Relaxed structures: BiSO3F

In BiSO3F, a fraction x of the Bi atoms was replaced by Sb. Every composition used one cell of 12 atoms with 2 of these sites, and the atoms and the lattice relaxed.

BiSbS2O6F2 (Pm), relaxed in optPBE-vdW (VASP):
{"group": "Pm", "cell": {"a": 4.548, "b": 6.995, "c": 6.542, "beta": 92.67}, "sites": [["Bi", "1b", 0.8921, 0.5, 0.1544], ["F", "1a", 0.6623, 0, 0.7869], ["F", "1b", 0.3779, 0.5, 0.2049], ["O", "1a", 0.1201, 0, 0.5047], ["O", "1b", 0.8814, 0.5, 0.5036], ["O", "2c", 0.0615, 0.3299, 0.8126], ["O", "2c", 0.9257, 0.1683, 0.1973], ["S", "1a", 0.8489, 0, 0.3379], ["S", "1b", 0.1386, 0.5, 0.6653], ["Sb", "1a", 0.104, 0, 0.8224]]}

BiSbS2O6F2 (Pm), relaxed in r2SCAN (our DFT code):
{"group": "Pm", "cell": {"a": 4.566, "b": 6.891, "c": 6.487, "beta": 96.75}, "sites": [["Bi", "1b", 0.8829, 0.5, 0.1495], ["F", "1a", 0.685, 0, 0.781], ["F", "1b", 0.3506, 0.5, 0.2092], ["O", "1a", 0.1197, 0, 0.515], ["O", "1b", 0.8859, 0.5, 0.4929], ["O", "2c", 0.0522, 0.3287, 0.8118], ["O", "2c", 0.9344, 0.1695, 0.198], ["S", "1a", 0.8558, 0, 0.3328], ["S", "1b", 0.134, 0.5, 0.6722], ["Sb", "1a", 0.1129, 0, 0.8277]]}

BiSbS2O6F2 (Pm), relaxed in HSE06 (our DFT code):
{"group": "Pm", "cell": {"a": 4.702, "b": 6.905, "c": 6.545, "beta": 91.2}, "sites": [["Bi", "1b", 0.9066, 0.5, 0.1595], ["F", "1a", 0.6841, 0, 0.8017], ["F", "1b", 0.354, 0.5, 0.1869], ["O", "1a", 0.1114, 0, 0.508], ["O", "1b", 0.8882, 0.5, 0.5002], ["O", "2c", 0.0374, 0.3297, 0.8074], ["O", "2c", 0.9495, 0.169, 0.2035], ["S", "1a", 0.8682, 0, 0.3385], ["S", "1b", 0.1194, 0.5, 0.6661], ["Sb", "1a", 0.0943, 0, 0.8171]]}

BiSbS2O6F2 (Pm), relaxed in LDA (CP2K):
{"group": "Pm", "cell": {"a": 4.47, "b": 6.899, "c": 6.327, "beta": 91.69}, "sites": [["Bi", "1b", 0.8762, 0.5, 0.1506], ["F", "1a", 0.6679, 0, 0.7894], ["F", "1b", 0.3565, 0.5, 0.2107], ["O", "1a", 0.1337, 0, 0.5012], ["O", "1b", 0.8604, 0.5, 0.5069], ["O", "2c", 0.0697, 0.3298, 0.8154], ["O", "2c", 0.9295, 0.1682, 0.1887], ["S", "1a", 0.8567, 0, 0.3411], ["S", "1b", 0.1361, 0.5, 0.6581], ["Sb", "1a", 0.114, 0, 0.8338]]}

SbSO3F (P21/m), relaxed in r2SCAN (our DFT code):
{"group": "P2_1/m", "cell": {"a": 4.648, "b": 6.749, "c": 6.513, "beta": 100.79}, "sites": [["F", "2e", 0.296, 0.75, 0.225], ["O", "2e", 0.1284, 0.25, 0.5203], ["O", "4f", 0.0601, 0.576, 0.8024], ["S", "2e", 0.1357, 0.75, 0.6705], ["Sb", "2e", 0.1273, 0.25, 0.8328]]}
